Relaxed structures: Fm-3m HfN(100) on Im-3m W(100)

5 cells of HfN(100) on 5 of W(100), with [03-1] along [02-1]; the film is strained by −1.0% and −1.0% in the plane and +0.5% along its normal. The learned potential PET-MAD placed the film on the substrate, for up to three pairs of terminations. DFT then relaxed up to 6 Å on each side of the interface, with the rest of the substrate held and the rest of the film rigid, and the same atoms of each slab alone.

The interface (30 Hf, 30 N and 40 W atoms), relaxed in r2SCAN+rVV10:
100
Lattice="3.1589 6.3177 0 -6.3177 3.1589 0 0 0 38.4" pbc="T T F"
W -1.573 1.579 6.817
W -4.732 4.738 6.817
W -1.573 4.738 6.817
W 1.586 4.738 6.817
W -1.573 7.897 6.817
W -6.315 3.159 8.212
W -3.156 3.159 8.212
W 0.002 3.159 8.212
W -3.156 6.318 8.212
W 0.002 6.318 8.212
W -1.579 1.58 9.862
W -4.738 4.738 9.862
W -1.579 4.738 9.862
W 1.58 4.738 9.862
W -1.579 7.897 9.862
W 0 0 11.406
W -3.159 3.159 11.406
W 0 3.159 11.406
W -3.159 6.318 11.406
W 0 6.318 11.406
W -1.576 1.58 13
W -4.742 4.741 13.001
W -1.579 4.741 13
W 1.579 4.739 13.02
W -1.582 7.893 13
W -3.163 3.154 14.532
W 0.003 3.173 14.579
W -3.177 6.32 14.575
W 0.012 6.31 14.58
W 3.152 6.303 14.576
W -1.55 1.554 16.159
W -4.761 4.768 16.166
W -1.561 4.756 16.165
W -1.617 7.862 16.157
W 1.577 4.735 16.271
W -3.186 3.119 17.415
W -6.159 3.133 17.738
W 0.058 6.486 17.745
W -0.174 3.214 17.761
W -3.178 6.153 17.751
Hf -1.252 0.683 20.008
Hf -0.601 5.072 20.022
Hf -5 5.71 20.006
Hf -2.471 7.641 19.991
N -0.883 2.888 20.13
Hf -3.117 3.21 20.093
N -5.368 3.513 20.142
N -2.809 5.44 20.135
N -0.275 7.274 20.134
N 1.619 4.771 20.374
N -1.23 0.68 22.364
Hf -0.895 2.887 22.398
N -3.122 3.196 22.35
Hf -5.349 3.503 22.399
Hf 1.619 4.777 22.415
N -0.605 5.09 22.367
Hf -2.816 5.425 22.401
N -5.016 5.713 22.362
Hf -0.273 7.29 22.396
N -2.479 7.621 22.359
Hf -1.223 0.668 24.669
N -0.915 2.877 24.697
Hf -3.123 3.196 24.654
N -5.33 3.514 24.698
N 1.615 4.774 24.739
Hf -0.596 5.093 24.669
N -2.803 5.402 24.698
Hf -5.019 5.721 24.669
N -0.281 7.305 24.697
Hf -2.491 7.615 24.669
N -1.227 0.667 26.961
Hf -0.911 2.879 26.961
N -3.122 3.195 26.961
Hf -5.334 3.51 26.961
Hf 1.616 4.774 26.961
N -0.595 5.09 26.961
Hf -2.807 5.406 26.961
N -5.018 5.722 26.961
Hf -0.28 7.301 26.961
N -2.491 7.617 26.961
Hf -1.226 0.666 29.219
N -0.909 2.878 29.235
Hf -3.122 3.193 29.219
N -5.332 3.51 29.235
N 1.618 4.773 29.235
Hf -0.595 5.089 29.219
N -2.805 5.405 29.235
Hf -5.017 5.721 29.219
N -0.278 7.3 29.235
Hf -2.49 7.616 29.219
Hf -0.908 2.879 31.384
Hf -5.33 3.511 31.384
Hf 1.62 4.774 31.384
Hf -2.803 5.406 31.384
Hf -0.276 7.301 31.384
N -1.223 0.668 31.597
N -3.119 3.195 31.597
N -0.592 5.09 31.597
N -5.014 5.722 31.597
N -2.487 7.617 31.597

The strained slab of Fm-3m HfN(100) alone (30 Hf and 30 N atoms), relaxed in r2SCAN+rVV10:
60
Lattice="3.1589 6.3177 0 -6.3177 3.1589 0 0 0 25.6" pbc="T T F"
N -0.932 2.862 7.094
N -5.354 3.493 7.094
N 1.595 4.757 7.094
N -2.827 5.389 7.094
N -0.3 7.284 7.094
Hf -1.247 0.65 7.231
Hf -3.143 3.178 7.231
Hf -0.616 5.073 7.231
Hf -5.038 5.705 7.231
Hf -2.511 7.6 7.231
N -1.247 0.651 9.33
N -3.143 3.178 9.33
N -0.615 5.073 9.33
N -5.038 5.705 9.33
N -2.511 7.6 9.33
Hf -0.931 2.862 9.463
Hf -5.354 3.494 9.463
Hf 1.596 4.757 9.463
Hf -2.827 5.389 9.463
Hf -0.3 7.284 9.463
Hf -1.247 0.651 11.617
Hf -3.142 3.178 11.617
Hf -0.615 5.074 11.617
Hf -5.037 5.705 11.617
Hf -2.51 7.601 11.617
N -0.931 2.862 11.729
N -5.353 3.494 11.729
N 1.596 4.758 11.729
N -2.826 5.389 11.729
N -0.299 7.285 11.729
N -1.247 0.651 13.928
Hf -0.931 2.862 13.928
N -3.142 3.178 13.928
Hf -5.353 3.494 13.928
Hf 1.596 4.758 13.928
N -0.615 5.074 13.928
Hf -2.826 5.39 13.928
N -5.037 5.705 13.928
Hf -0.299 7.285 13.928
N -2.51 7.601 13.928
Hf -1.246 0.65 16.186
N -0.929 2.862 16.202
Hf -3.141 3.177 16.186
N -5.351 3.494 16.202
N 1.598 4.757 16.202
Hf -0.614 5.073 16.186
N -2.824 5.389 16.202
Hf -5.036 5.705 16.186
N -0.297 7.284 16.202
Hf -2.509 7.6 16.186
Hf -0.927 2.863 18.351
Hf -5.349 3.495 18.351
Hf 1.6 4.758 18.351
Hf -2.822 5.39 18.351
Hf -0.295 7.285 18.351
N -1.243 0.652 18.564
N -3.138 3.179 18.564
N -0.611 5.074 18.564
N -5.034 5.706 18.564
N -2.506 7.601 18.564
